Relaxed structures: Cmc21 Cs2S3(110) on F-43m GaAs(111)B

2 cells of Cs2S3(110) on 8 of GaAs(111)B, with [001] along [10-1]; the film is strained by +3.5% and +0.1% in the plane and −1.1% along its normal. The learned potential PET-MAD placed the film on the substrate, for up to three pairs of terminations. DFT then relaxed up to 6 Å on each side of the interface, with the rest of the substrate held and the rest of the film rigid, and the same atoms of each slab alone.

The interface (56 As, 24 Cs, 56 Ga and 36 S atoms), relaxed in r2SCAN+rVV10:
172
Lattice="7.9899 0 0 0 13.8389 0 0 0 53.76" pbc="T T F"
As 7.987 0.291 6.838
Ga 3.992 2.481 6.754
As 1.741 3.31 6.835
As 6.244 3.308 6.836
Ga 2.153 5.671 6.75
Ga 5.836 5.673 6.755
As 3.992 7.21 6.838
Ga 7.987 9.4 6.754
As 2.249 10.227 6.836
As 5.736 10.229 6.835
Ga 1.841 12.592 6.755
Ga 6.148 12.59 6.75
As 0 6.915 6.898
As 3.995 13.834 6.898
Ga 0.002 0.004 9.319
Ga 1.993 3.455 9.316
Ga 5.999 3.454 9.319
Ga 3.997 6.924 9.319
Ga 2.004 10.374 9.319
Ga 5.988 10.374 9.316
Ga 3.998 -0.001 9.394
Ga 0.003 6.918 9.394
As 1.993 1.155 10.184
As 6.001 1.155 10.184
As 0.002 4.604 10.184
As 3.996 4.611 10.174
As 2.006 8.074 10.184
As 5.988 8.075 10.184
As 0.001 11.53 10.174
As 3.997 11.524 10.184
Ga 1.998 1.153 12.62
Ga 5.992 1.153 12.62
Ga 0 4.613 12.62
Ga 3.995 4.613 12.62
Ga 1.998 8.073 12.62
Ga 5.992 8.073 12.62
Ga 0 11.532 12.62
Ga 3.995 11.532 12.62
As 0 2.307 13.436
As 3.995 2.307 13.436
As 1.998 5.766 13.436
As 5.992 5.766 13.436
As 0 9.226 13.436
As 3.995 9.226 13.436
As 1.998 12.686 13.436
As 5.992 12.686 13.436
Ga 0 2.307 15.882
Ga 3.995 2.307 15.882
Ga 1.998 5.766 15.882
Ga 5.992 5.766 15.882
Ga 0 9.226 15.882
Ga 3.995 9.226 15.882
Ga 1.998 12.686 15.882
Ga 5.992 12.686 15.882
As 0 0 16.698
As 3.995 0 16.698
As 1.998 3.46 16.698
As 5.992 3.46 16.698
As 0 6.919 16.698
As 3.995 6.919 16.698
As 1.998 10.379 16.698
As 5.992 10.379 16.698
Ga 0 0 19.144
Ga 3.995 0 19.144
Ga 1.998 3.46 19.144
Ga 5.992 3.46 19.144
Ga 0 6.919 19.144
Ga 3.995 6.919 19.144
Ga 1.998 10.379 19.144
Ga 5.992 10.379 19.144
As 1.998 1.153 19.96
As 5.992 1.153 19.96
As 0 4.613 19.96
As 3.995 4.613 19.96
As 1.998 8.073 19.96
As 5.992 8.073 19.96
As 0 11.532 19.96
As 3.995 11.532 19.96
Ga 1.998 1.153 22.406
Ga 5.992 1.153 22.406
Ga 0 4.613 22.406
Ga 3.995 4.613 22.406
Ga 1.998 8.073 22.406
Ga 5.992 8.073 22.406
Ga 0 11.532 22.406
Ga 3.995 11.532 22.406
As 4 9.233 22.955
As 4.005 2.31 23.151
As 7.98 2.303 23.171
As 1.996 12.668 23.21
As 1.995 5.76 23.31
As 5.99 5.771 23.273
As 7.982 9.233 23.305
As 5.998 12.693 23.366
Ga 4.01 9.283 25.265
Ga 7.911 2.35 25.588
Ga 4.107 2.422 25.558
Ga 2.03 12.686 25.645
Ga 6.137 5.709 25.758
Ga 1.884 5.939 25.822
Ga 7.955 9.065 25.811
Ga 5.986 12.664 25.925
As 1.999 3.43 26.416
As 4.034 7.042 26.397
As 3.911 0.13 26.535
As 2.066 10.313 26.478
As 0.144 0.09 26.651
As 6.015 3.429 26.7
As 5.848 10.268 26.653
As 7.937 6.903 26.907
Ga 2.094 1.394 27.796
Ga 3.747 9.048 27.828
Cs 4.202 4.921 29.397
Cs 4.502 12.103 29.713
S 3.003 1.485 29.905
S 3.342 8.435 29.982
Cs 6.896 8.459 30.71
Cs 6.572 1.702 30.868
S 2.193 9.87 31.01
S 1.923 2.914 31.071
S 7.225 5.13 31.707
S 7.322 12.081 31.718
S 3.284 3.443 32.512
S 3.323 10.472 32.605
Cs 2.3 6.819 32.763
Cs 2.217 13.798 32.828
S 6.03 5.921 33.226
S 6.049 12.828 33.197
S 7.079 0.469 34.263
S 7.158 7.345 34.271
Cs 0.453 3.801 34.723
Cs 0.453 10.72 34.723
Cs 4.458 2.485 35.602
Cs 4.458 9.404 35.602
S 3.195 5.941 35.894
S 3.195 12.861 35.894
S 2.022 0.387 36.963
S 2.022 7.306 36.963
Cs 6.272 6.334 37.624
Cs 6.272 13.253 37.624
S 7.204 2.82 37.944
S 7.204 9.739 37.944
S 3.16 1.026 38.587
S 3.16 7.945 38.587
Cs 2.266 4.461 38.9
Cs 2.266 11.38 38.9
S 6.023 3.495 39.529
S 6.023 10.414 39.529
S 7.156 4.857 40.629
S 7.156 11.776 40.629
Cs 0.453 1.435 40.936
Cs 0.453 8.355 40.936
Cs 4.458 0.119 41.815
Cs 4.458 7.038 41.815
S 3.195 3.576 42.107
S 3.195 10.495 42.107
S 2.016 4.933 43.181
S 2.016 11.852 43.181
Cs 6.294 4.086 43.913
Cs 6.294 11.005 43.913
S 7.23 0.627 44.074
S 7.23 7.546 44.074
S 3.135 5.59 44.82
S 3.135 12.51 44.82
Cs 2.453 2.132 45.168
Cs 2.453 9.052 45.168
S 6.155 1.248 45.752
S 6.155 8.168 45.752
S 7.389 2.395 46.957
Cs 0.271 5.874 46.983
S 7.389 9.314 46.957
Cs 0.271 12.793 46.983

The strained slab of Cmc21 Cs2S3(110) alone (24 Cs and 36 S atoms), relaxed in r2SCAN+rVV10:
60
Lattice="7.9899 0 0 0 13.8389 0 0 0 30.72" pbc="T T F"
S 3.361 1.522 6.694
Cs 4.252 4.974 6.688
S 3.364 8.442 6.694
Cs 4.253 11.893 6.686
S 2.133 2.695 7.885
S 2.135 9.614 7.884
Cs 6.447 1.79 8.432
Cs 6.451 8.709 8.432
S 7.13 5.244 8.802
S 7.13 12.164 8.802
S 3.218 3.299 9.563
S 3.219 10.219 9.562
Cs 2.284 6.774 9.728
Cs 2.284 13.693 9.728
S 5.992 5.925 10.417
S 5.992 12.844 10.417
S 7.172 0.365 11.487
S 7.172 7.285 11.487
Cs 0.424 3.835 11.818
Cs 0.424 10.755 11.818
Cs 4.43 2.519 12.698
Cs 4.43 9.439 12.698
S 3.167 5.976 12.99
S 3.167 12.896 12.99
S 1.993 0.421 14.058
S 1.993 7.341 14.058
Cs 6.244 6.368 14.719
Cs 6.244 13.288 14.719
S 7.176 2.854 15.039
S 7.176 9.774 15.039
S 3.132 1.06 15.682
S 3.132 7.98 15.682
Cs 2.238 4.495 15.996
Cs 2.238 11.415 15.996
S 5.995 3.529 16.624
S 5.995 10.449 16.624
S 7.128 4.891 17.725
S 7.128 11.811 17.725
Cs 0.424 1.47 18.031
Cs 0.424 8.389 18.031
Cs 4.43 0.154 18.91
Cs 4.43 7.073 18.91
S 3.167 3.61 19.203
S 3.167 10.53 19.203
S 1.988 4.968 20.277
S 1.988 11.887 20.277
Cs 6.266 4.12 21.008
Cs 6.266 11.04 21.008
S 7.202 0.661 21.17
S 7.202 7.581 21.17
S 3.106 5.625 21.915
S 3.106 12.544 21.915
Cs 2.425 2.167 22.263
Cs 2.425 9.086 22.263
S 6.127 1.283 22.847
S 6.127 8.202 22.847
S 7.36 2.429 24.052
Cs 0.243 5.908 24.078
S 7.36 9.349 24.052
Cs 0.243 12.828 24.078

The interface (56 As, 24 Cs, 56 Ga and 36 S atoms), relaxed in r2SCAN+rVV10:
172
Lattice="7.9899 0 0 0 13.8389 0 0 0 56" pbc="T T F"
As 5.987 5.761 6.72
As 1.992 12.681 6.72
Ga 5.987 3.704 8.278
Ga 4.208 6.794 8.287
Ga 7.767 6.79 8.289
Ga 1.992 10.624 8.278
Ga 0.213 13.713 8.287
Ga 3.772 13.71 8.289
As 5.984 1.148 8.807
As 1.989 8.068 8.807
Ga 1.994 3.463 9.162
Ga 5.989 10.382 9.162
As 1.994 1.129 9.426
As 4.017 4.624 9.43
As 7.96 4.619 9.427
As 5.988 8.049 9.426
As 0.022 11.543 9.43
As 3.965 11.538 9.427
Ga 5.992 1.155 11.524
Ga 1.997 8.075 11.524
Ga 1.997 1.166 11.848
Ga 0.011 4.606 11.848
Ga 5.992 8.085 11.848
Ga 4.006 11.526 11.848
Ga 3.985 4.607 11.851
Ga 7.98 11.526 11.851
As 0 2.307 12.582
As 3.995 2.307 12.582
As 1.998 5.766 12.582
As 5.992 5.766 12.582
As 0 9.226 12.582
As 3.995 9.226 12.582
As 1.998 12.686 12.582
As 5.992 12.686 12.582
Ga 0 2.307 15.029
Ga 3.995 2.307 15.029
Ga 1.998 5.766 15.029
Ga 5.992 5.766 15.029
Ga 0 9.226 15.029
Ga 3.995 9.226 15.029
Ga 1.998 12.686 15.029
Ga 5.992 12.686 15.029
As 0 0 15.844
As 3.995 0 15.844
As 1.998 3.46 15.844
As 5.992 3.46 15.844
As 0 6.919 15.844
As 3.995 6.919 15.844
As 1.998 10.379 15.844
As 5.992 10.379 15.844
Ga 0 0 18.29
Ga 3.995 0 18.29
Ga 1.998 3.46 18.29
Ga 5.992 3.46 18.29
Ga 0 6.919 18.29
Ga 3.995 6.919 18.29
Ga 1.998 10.379 18.29
Ga 5.992 10.379 18.29
As 1.998 1.153 19.106
As 5.992 1.153 19.106
As 0 4.613 19.106
As 3.995 4.613 19.106
As 1.998 8.073 19.106
As 5.992 8.073 19.106
As 0 11.532 19.106
As 3.995 11.532 19.106
Ga 1.998 1.153 21.552
Ga 5.992 1.153 21.552
Ga 0 4.613 21.552
Ga 3.995 4.613 21.552
Ga 1.998 8.073 21.552
Ga 5.992 8.073 21.552
Ga 0 11.532 21.552
Ga 3.995 11.532 21.552
As 0 2.307 22.368
As 3.995 2.307 22.368
As 1.998 5.766 22.368
As 5.992 5.766 22.368
As 0 9.226 22.368
As 3.995 9.226 22.368
As 1.998 12.686 22.368
As 5.992 12.686 22.368
Ga 3.994 2.319 24.829
Ga 7.983 2.296 24.822
Ga 2.01 5.781 24.825
Ga 5.977 5.785 24.821
Ga 0.001 9.223 24.829
Ga 4.003 9.202 24.815
Ga 1.977 12.701 24.818
Ga 6.011 12.704 24.813
As 7.987 0.007 25.618
As 3.994 6.919 25.629
As 2.029 10.391 25.622
As 5.971 10.403 25.626
As 3.994 13.82 25.633
As 1.971 3.475 25.651
As 6.009 3.486 25.651
As 7.987 6.897 25.67
Ga 3.999 0.488 28.019
Ga 2.426 3.228 28.044
Ga 5.533 3.216 28.04
Ga 1.577 10.124 28
Ga 6.415 10.131 28.008
Ga 7.973 0.017 28.052
Ga 4 6.895 28.067
Ga 7.967 7.409 28.077
As 1.941 1.103 29.11
As 6.033 1.114 29.128
As 2.076 8.042 29.121
As 5.898 8.071 29.144
As 0.013 11.606 29.08
As 3.983 4.682 29.182
Cs 0.022 2.401 31.92
Cs 0.05 9.282 31.947
S 7.081 5.735 31.984
S 6.821 12.767 31.973
S 5.921 6.969 33.134
S 5.814 0.174 33.257
Cs 2.391 5.979 33.254
Cs 2.233 12.922 33.281
S 2.947 9.47 34.04
S 2.915 2.531 34.07
S 7.05 0.672 34.843
S 6.996 7.554 34.806
Cs 6.045 4.101 34.937
Cs 6.033 11.043 34.936
S 1.782 3.316 35.62
S 1.795 10.219 35.594
S 2.945 4.73 36.616
S 2.928 11.651 36.602
Cs 4.226 1.183 37.003
Cs 4.226 8.102 37.003
Cs 0.241 6.786 37.883
Cs 0.241 13.705 37.883
S 6.968 3.323 38.175
S 6.968 10.243 38.175
S 5.795 4.688 39.243
S 5.795 11.607 39.243
Cs 2.055 3.715 39.904
Cs 2.055 10.635 39.904
S 2.987 0.202 40.224
S 2.987 7.121 40.224
S 6.933 5.327 40.867
S 6.933 12.246 40.867
Cs 6.039 1.843 41.181
Cs 6.039 8.762 41.181
S 1.806 0.876 41.809
S 1.806 7.796 41.809
S 2.939 2.238 42.91
S 2.939 9.158 42.91
Cs 4.226 5.736 43.216
Cs 4.226 12.656 43.216
Cs 0.241 4.42 44.096
Cs 0.241 11.34 44.096
S 6.968 0.957 44.388
S 6.968 7.877 44.388
S 5.789 2.315 45.462
S 5.789 9.234 45.462
Cs 2.077 1.467 46.193
Cs 2.077 8.387 46.193
S 3.013 4.928 46.355
S 3.013 11.847 46.355
S 6.907 2.972 47.1
S 6.907 9.891 47.1
Cs 6.226 6.434 47.448
Cs 6.226 13.353 47.448
S 1.938 5.549 48.032
S 1.938 12.469 48.032
S 3.172 6.696 49.237
S 3.172 13.615 49.237
Cs 4.044 3.255 49.263
Cs 4.044 10.175 49.263
